Relaxed crystal structures

Cu3FeS4 (I-42m), relaxed in r2SCAN:
{"group": "I-42m", "cell": {"a": 5.216, "c": 10.363}, "sites": [["Cu", "2a", 0, 0, 0], ["Cu", "4d", 0, 0.5, 0.25], ["Fe", "2b", 0, 0, 0.5], ["S", "8i", 0.2477, 0.2477, 0.3758]]}

Cu3FeS4 (P3m1), relaxed in r2SCAN:
{"group": "P3m1", "cell": {"a": 3.772, "c": 11.109}, "sites": [["S", "1a", 0, 0, 0.093], ["S", "1a", 0, 0, 0.9028], ["Cu", "1b", "1/3", "2/3", 0.1504], ["S", "1b", "1/3", "2/3", 0.3591], ["Fe", "1c", "2/3", "1/3", 0.4301], ["Cu", "1b", "1/3", "2/3", 0.5835], ["S", "1c", "2/3", "1/3", 0.6375], ["Cu", "1c", "2/3", "1/3", 0.8448]]}

Cu3FeS4 (I-42m), relaxed in HSE06:
{"group": "I-42m", "cell": {"a": 5.285, "c": 10.407}, "sites": [["Cu", "2a", 0, 0, 0], ["Cu", "4d", 0, 0.5, 0.25], ["Fe", "2b", 0, 0, 0.5], ["S", "8i", 0.2479, 0.2479, 0.3768]]}

Cu3FeS4 (P3m1), relaxed in HSE06:
{"group": "P3m1", "cell": {"a": 3.821, "c": 11.407}, "sites": [["S", "1a", 0, 0, 0.091], ["S", "1a", 0, 0, 0.9105], ["Cu", "1b", "1/3", "2/3", 0.155], ["S", "1b", "1/3", "2/3", 0.3574], ["Fe", "1c", "2/3", "1/3", 0.4276], ["Cu", "1b", "1/3", "2/3", 0.6381], ["S", "1c", "2/3", "1/3", 0.6418], ["Cu", "1c", "2/3", "1/3", 0.8483]]}

Cu3IO4 (Fm-3m), relaxed in r2SCAN:
{"group": "Fm-3m", "cell": {"a": 9.288}, "sites": [["Cu", "24d", 0, 0.25, 0.25], ["I", "4a", 0, 0, 0], ["I", "4b", 0.5, 0.5, 0.5], ["O", "32f", 0.1409, 0.1409, 0.1409]]}

Cu3CrSe4 (P-43m), relaxed in r2SCAN:
{"group": "P-43m", "cell": {"a": 5.595}, "sites": [["Cu", "3c", 0, 0.5, 0.5], ["Cr", "1b", 0.5, 0.5, 0.5], ["Se", "4e", 0.2587, 0.2587, 0.2587]]}
